Relaxed structures from a DFT study of these cases:
- MoOF4 adsorbed on a full inhibitor layer of (dimethylamino)trimethylsilane (bound by SiMe3(NMe2) + H* → SiC3H9* + C2H7N; 2.8 per nm²) on amorphous SiO2 with 4.1 OH per nm²
- the reaction MoOF4 → MoOF3* + F* at a full inhibitor layer of (dimethylamino)trimethylsilane (bound by SiMe3(NMe2) + H* → SiC3H9* + C2H7N; 2.8 per nm²) on amorphous SiO2 with 4.1 OH per nm²
- the reaction O-[C3H9Si]* + MoOF4 → O-MoOF3* + [C3H9Si]F at a full inhibitor layer of (dimethylamino)trimethylsilane (bound by SiMe3(NMe2) + H* → SiC3H9* + C2H7N; 2.8 per nm²) on amorphous SiO2 with 4.1 OH per nm²
- the reaction O-H* + MoOF4 → O-MoOF3* + HF at a full inhibitor layer of (dimethylamino)trimethylsilane (bound by SiMe3(NMe2) + H* → SiC3H9* + C2H7N; 2.8 per nm²) on amorphous SiO2 with 4.1 OH per nm²
- MoOF4 adsorbed on a full inhibitor layer of (dimethylamino)trimethylsilane (bound by SiMe3(NMe2) + H* → SiC3H9* + C2H7N; 2.8 per nm²), less one molecule per cell, on amorphous SiO2 with 4.1 OH per nm²
- the reaction MoOF4 → MoOF3* + F* at a full inhibitor layer of (dimethylamino)trimethylsilane (bound by SiMe3(NMe2) + H* → SiC3H9* + C2H7N; 2.8 per nm²), less one molecule per cell, on amorphous SiO2 with 4.1 OH per nm²
- the reaction O-H* + MoOF4 → O-MoOF3* + HF at a full inhibitor layer of (dimethylamino)trimethylsilane (bound by SiMe3(NMe2) + H* → SiC3H9* + C2H7N; 2.8 per nm²), less one molecule per cell, on amorphous SiO2 with 4.1 OH per nm²
- the reaction O-[C3H9Si]* + MoOF4 → O-MoOF3* + [C3H9Si]F at a full inhibitor layer of (dimethylamino)trimethylsilane (bound by SiMe3(NMe2) + H* → SiC3H9* + C2H7N; 2.8 per nm²), less one molecule per cell, on amorphous SiO2 with 4.1 OH per nm²

They can include metastable forms and reference structures, such as a clean host or a free molecule. Learned potentials proposed many of the starting structures, and made any amorphous part.

A slab (C6F3H27MoO61Si31), relaxed in r2SCAN+rVV10 with the first 34 atoms held:
129
Lattice="12.0481 0 0 -0.1842 12.0409 0 0 0 27.5" pbc="T T F"
H 6.495 8.504 6
H 1.397 2.37 6.221
H 5.891 4.253 6.189
H 11.44 11.547 6.235
O 0.269 11.591 6.618
O 0.771 2.226 6.933
O 8.161 3.645 7.092
H 10.633 4.226 7.212
Si 6.606 3.958 7.436
Si 6.571 8.685 7.449
Si 0.771 0.764 7.654
O 7.192 10.182 7.743
H 2.94 4.14 7.884
Si 9.444 3.98 8.027
O 5.941 2.668 8.148
O 7.549 7.546 8.092
O 5.076 8.57 8.086
O 2.237 0.405 8.21
O 6.488 5.182 8.481
O 9.145 0.083 8.704
O 11.695 0.874 8.784
O 9.067 5.368 8.81
O 3.884 10.753 8.875
O 9.703 2.679 8.951
Si 7.654 6.183 8.968
Si 7.948 10.878 9
Si 3.326 0.06 9.347
Si 10.2 1.178 9.301
Si 4.285 9.267 9.312
O 8.806 9.659 9.647
O 2.968 8.441 9.835
O 6.863 11.426 10.101
O 5.329 9.28 10.562
O 2.308 11.819 10.685
Si 2.997 4.294 9.329
O 3 5.889 9.462
O 4.477 1.164 9.667
Si 5.359 2.525 9.67
O 4.368 3.748 9.985
O 1.789 3.578 10.143
O 7.303 6.456 10.513
Si 2.852 7.02 10.577
O 6.513 2.677 10.828
O 10.301 1.069 10.908
Si 9.255 9.495 11.194
O 1.413 6.784 11.285
O 10.751 9.992 11.446
O 11.73 3.219 11.56
O 4.15 7.026 11.568
Si 1.299 3.29 11.666
O 9.03 7.986 11.698
Si 7.112 11.442 11.726
O 9.039 3.147 11.804
Si 10.45 2.318 11.942
Si 7.673 7.131 11.916
Si 4.961 8.405 11.913
Si 7.585 2.455 12.025
Si 2.015 0.278 12.14
O 7.811 0.869 12.107
O 8.282 10.415 12.083
O 1.98 1.91 12.213
O 0.335 11.802 12.362
O 6.425 8.02 12.477
O 1.697 4.554 12.626
Si 1.166 6.096 12.742
Si 11.454 10.564 12.788
O 5.956 11.088 12.812
O 3.95 9.23 12.861
O 7.995 6.039 13.05
O 11.696 6.108 13.32
O 0.26 9.302 13.317
O 2.753 11.596 13.264
O 10.713 1.781 13.43
O 7.167 2.827 13.58
O 1.944 7.134 13.732
O 10.403 11.187 13.862
Si 3.331 10.243 13.964
Si 1.13 8.414 14.362
Si 10.312 0.631 14.501
Si 5.94 11.2 14.458
H 7.339 4.363 14.646
Si 8.185 6.375 14.631
O 6.151 0.733 14.82
O 8.734 0.891 14.784
Si 7.381 1.755 14.829
Si 11.302 6.398 14.902
H 7.271 8.452 14.903
O 2.247 9.458 14.886
O 9.721 6.685 14.96
O 4.508 10.67 14.964
H 2.079 1.35 15.101
O 7.221 7.526 15.179
O 7.09 10.366 15.22
O 7.68 4.977 15.322
H 1.252 2.882 15.436
O 0.07 7.739 15.383
O 11.747 5.172 15.838
O 11.115 0.775 15.858
C 1.656 1.974 15.892
H 11.082 4.503 16.06
O 7.294 2.591 16.216
F 9.703 3.474 16.361
H 9.882 10.074 16.389
H 2.482 2.276 16.541
H 1.111 10.826 16.632
H 9.22 8.461 16.674
Si 0.356 1.069 16.866
Si 7.465 10.223 16.883
C 9.17 9.502 16.989
H 6.071 8.192 17.23
Mo 8.085 3.876 17.314
H 8.497 0.468 17.408
C 0.782 11.458 17.459
H 6.734 0.408 17.592
F 8.919 5.51 17.622
H 5.174 9.67 17.604
C 6.149 9.182 17.678
C 7.475 11.884 17.72
F 6.471 4.634 17.776
H 11.612 3.12 18.031
H 9.507 9.547 18.029
H 0.001 10.921 18.001
H 1.632 11.578 18.135
C 11.804 2.081 18.304
H 10.883 1.667 18.722
O 8.418 3.022 18.699
H 6.376 9.056 18.74
H 7.592 11.701 18.792
H 0.507 2.084 19.097
